Relaxed structures: Pm-3m FeRh(100) on I4/mmm Ca4P2O(001)

5 cells of FeRh(100) on 2 of Ca4P2O(001), with [02-1] along [1-10]; the film is strained by −5.0% and −5.0% in the plane and +5.5% along its normal. The learned potential PET-MAD placed the film on the substrate, for up to three pairs of terminations. DFT then relaxed up to 6 Å on each side of the interface, with the rest of the substrate held and the rest of the film rigid, and the same atoms of each slab alone.

The interface (24 Ca, 20 Fe, 6 O, 12 P and 20 Rh atoms), relaxed in r2SCAN+rVV10:
82
Lattice="4.4829 4.4829 0 -4.4829 4.4829 0 0 0 46.08" pbc="T T F"
Ca 0.003 0.005 6.523
Ca 0.003 4.488 6.523
P 2.236 2.239 6.972
P 2.236 6.722 6.972
Ca -0.003 2.241 9.037
Ca -2.244 4.482 9.034
O -0.001 4.481 8.993
Ca 2.239 4.482 9.034
O 4.482 4.481 8.993
Ca -0.003 6.724 9.037
P -2.241 2.241 11.093
P 2.241 2.241 11.093
Ca 0 0 11.653
Ca 0 4.483 11.653
Ca -2.241 2.241 13.956
Ca 2.241 2.241 13.956
P 0 0 14.515
P 0 4.483 14.515
O -2.241 2.241 16.556
Ca 0 2.241 16.556
O 2.241 2.241 16.556
Ca -2.241 4.483 16.556
Ca 2.241 4.483 16.556
Ca 0 6.724 16.556
P 0 0 18.598
P 0 4.483 18.598
Ca -2.241 2.241 19.157
Ca 2.241 2.241 19.157
Ca 0 0 21.46
Ca 0 4.483 21.46
P -2.241 2.241 22.02
P 2.241 2.241 22.02
Ca -0.008 6.725 23.895
O -4.478 4.477 23.953
Ca -2.24 4.474 24.017
O -0.003 4.489 23.953
Ca 2.243 4.492 24.057
Ca 0.01 2.242 24.17
P -2.217 2.227 26.175
P 2.222 2.258 26.174
Ca -0.077 4.769 26.466
Ca 0.081 8.679 26.467
Rh -2.239 4.48 28.39
Rh 1.423 6.312 28.439
Rh -1.419 7.131 28.44
Rh -0.498 0.995 28.679
Rh 0.501 3.482 28.678
Fe -0.453 5.385 29.962
Fe 0.458 8.057 29.962
Fe 1.425 1.686 30.089
Fe -1.422 2.791 30.089
Fe 2.243 4.481 30.061
Rh 1.325 6.274 31.648
Rh -1.321 7.17 31.647
Rh -0.441 0.894 31.668
Rh 0.444 3.583 31.668
Rh -2.24 4.48 31.761
Fe 2.243 4.48 33.249
Fe 1.345 1.815 33.264
Fe -1.341 2.663 33.264
Fe -0.432 5.377 33.272
Fe 0.435 8.066 33.272
Rh -0.447 0.894 34.89
Rh 0.45 3.583 34.89
Rh -2.24 4.48 34.89
Rh 1.346 6.273 34.89
Rh -1.343 7.17 34.89
Fe 1.346 1.79 36.464
Fe -1.343 2.687 36.464
Fe 2.243 4.48 36.464
Fe -0.447 5.377 36.464
Fe 0.45 8.066 36.464
Rh -0.447 0.894 38.038
Rh 0.45 3.583 38.038
Rh -2.24 4.48 38.038
Rh 1.346 6.273 38.038
Rh -1.343 7.17 38.038
Fe 1.346 1.79 39.613
Fe -1.343 2.687 39.613
Fe 2.243 4.48 39.613
Fe -0.447 5.377 39.613
Fe 0.45 8.066 39.613

The strained slab of Pm-3m FeRh(100) alone (20 Fe and 20 Rh atoms), relaxed in r2SCAN+rVV10:
40
Lattice="4.4829 4.4829 0 -4.4829 4.4829 0 0 0 25.6" pbc="T T F"
Rh -0.442 0.896 7.316
Rh 0.455 3.586 7.316
Rh -2.235 4.482 7.316
Rh 1.351 6.275 7.316
Rh -1.338 7.172 7.316
Fe 1.351 1.792 8.762
Fe -1.338 2.689 8.762
Fe 2.248 4.482 8.762
Fe -0.442 5.379 8.762
Fe 0.455 8.068 8.762
Rh -0.442 0.895 10.392
Rh 0.455 3.585 10.391
Rh -2.235 4.482 10.392
Rh 1.351 6.275 10.392
Rh -1.338 7.172 10.392
Fe 1.351 1.792 11.97
Fe -1.338 2.689 11.97
Fe 2.248 4.482 11.97
Fe -0.442 5.378 11.97
Fe 0.455 8.068 11.971
Rh -0.442 0.896 13.587
Rh 0.455 3.585 13.587
Rh -2.235 4.482 13.587
Rh 1.351 6.275 13.587
Rh -1.338 7.172 13.587
Fe 1.351 1.792 15.161
Fe -1.338 2.689 15.161
Fe 2.248 4.482 15.161
Fe -0.442 5.379 15.161
Fe 0.455 8.068 15.161
Rh -0.442 0.896 16.735
Rh 0.455 3.585 16.735
Rh -2.235 4.482 16.735
Rh 1.351 6.275 16.735
Rh -1.338 7.172 16.735
Fe 1.351 1.792 18.31
Fe -1.338 2.689 18.31
Fe 2.248 4.482 18.31
Fe -0.442 5.379 18.31
Fe 0.455 8.068 18.31

The interface (24 Ca, 20 Fe, 6 O, 12 P and 20 Rh atoms), relaxed in r2SCAN+rVV10:
82
Lattice="4.4829 4.4829 0 -4.4829 4.4829 0 0 0 48" pbc="T T F"
Ca 0.003 0.005 7.334
Ca 0.003 4.488 7.334
P 2.236 2.239 7.783
P 2.236 6.722 7.783
Ca -0.003 2.241 9.847
Ca -2.244 4.482 9.844
O -0.001 4.481 9.803
Ca 2.239 4.482 9.844
O 4.482 4.481 9.803
Ca -0.003 6.724 9.847
P -2.241 2.241 11.903
P 2.241 2.241 11.903
Ca 0 0 12.463
Ca 0 4.483 12.463
Ca -2.241 2.241 14.766
Ca 2.241 2.241 14.766
P 0 0 15.326
P 0 4.483 15.326
O -2.241 2.241 17.367
Ca 0 2.241 17.367
O 2.241 2.241 17.367
Ca -2.241 4.483 17.367
Ca 2.241 4.483 17.367
Ca 0 6.724 17.367
P 0 0 19.408
P 0 4.483 19.408
Ca -2.241 2.241 19.967
Ca 2.241 2.241 19.967
Ca 0 0 22.27
Ca 0 4.483 22.27
P -2.241 2.241 22.83
P 2.241 2.241 22.83
Ca 0.114 2.244 24.847
O -0.001 4.481 24.827
O 4.481 4.483 24.779
Ca -2.239 4.368 24.858
Ca 2.237 4.598 24.855
Ca -0.113 6.721 24.864
P 2.238 2.238 26.998
P 2.234 6.724 26.994
Ca -0.01 0.019 27.251
Ca -0.002 4.467 27.388
Fe -2.128 3.497 29.342
Fe 2.095 5.493 29.339
Fe -1.005 6.593 29.334
Fe 0.991 2.373 29.352
Fe 4.46 4.488 29.736
Rh -0.016 4.49 30.554
Rh -0.923 1.836 31.137
Rh 2.634 3.574 31.131
Rh -2.665 5.391 31.144
Rh 0.897 7.14 31.14
Fe 0.843 2.765 32.644
Fe -1.731 3.631 32.646
Fe 1.709 5.338 32.637
Fe -0.866 6.205 32.639
Fe 4.467 4.485 32.667
Rh -0.919 1.794 34.234
Rh 2.679 3.578 34.228
Rh -2.703 5.392 34.229
Rh 0.895 7.176 34.225
Rh -0.011 4.487 34.31
Fe 0.884 2.692 35.863
Fe -1.805 3.589 35.863
Fe 4.471 4.486 35.863
Fe 1.781 5.382 35.863
Fe -0.909 6.279 35.863
Rh -0.909 1.796 37.437
Rh 2.678 3.589 37.437
Rh -0.012 4.486 37.437
Rh -2.702 5.382 37.437
Rh 0.884 7.176 37.437
Fe 0.884 2.692 39.011
Fe -1.805 3.589 39.011
Fe 4.471 4.486 39.011
Fe 1.781 5.382 39.011
Fe -0.909 6.279 39.011
Rh -0.909 1.796 40.585
Rh 2.678 3.589 40.585
Rh -0.012 4.486 40.585
Rh -2.702 5.382 40.585
Rh 0.884 7.176 40.585

The strained slab of Pm-3m FeRh(100) alone (20 Fe and 20 Rh atoms), relaxed in r2SCAN+rVV10:
40
Lattice="4.4829 4.4829 0 -4.4829 4.4829 0 0 0 25.6" pbc="T T F"
Fe 0.312 2.064 7.226
Fe -2.378 2.961 7.226
Fe 1.208 4.754 7.226
Fe -1.481 5.651 7.226
Fe -0.585 8.34 7.226
Rh 2.105 2.961 8.806
Rh -0.585 3.858 8.806
Rh -3.275 4.754 8.806
Rh 3.002 5.651 8.806
Rh 0.312 6.547 8.806
Fe 0.312 2.064 10.394
Fe -2.378 2.961 10.394
Fe 1.208 4.754 10.394
Fe -1.481 5.651 10.394
Fe -0.585 8.341 10.394
Rh 2.105 2.961 11.972
Rh -0.585 3.858 11.972
Rh -3.275 4.754 11.972
Rh 3.002 5.651 11.972
Rh 0.312 6.548 11.972
Fe 0.312 2.064 13.587
Fe -2.378 2.961 13.587
Fe 1.208 4.754 13.587
Fe -1.481 5.651 13.587
Fe -0.585 8.341 13.587
Rh 2.105 2.961 15.161
Rh -0.585 3.858 15.161
Rh -3.274 4.754 15.161
Rh 3.002 5.651 15.161
Rh 0.312 6.548 15.161
Fe 0.312 2.064 16.735
Fe -2.378 2.961 16.735
Fe 1.208 4.754 16.735
Fe -1.481 5.651 16.735
Fe -0.585 8.341 16.735
Rh 2.105 2.961 18.31
Rh -0.585 3.858 18.31
Rh -3.274 4.754 18.31
Rh 3.002 5.651 18.31
Rh 0.312 6.548 18.31
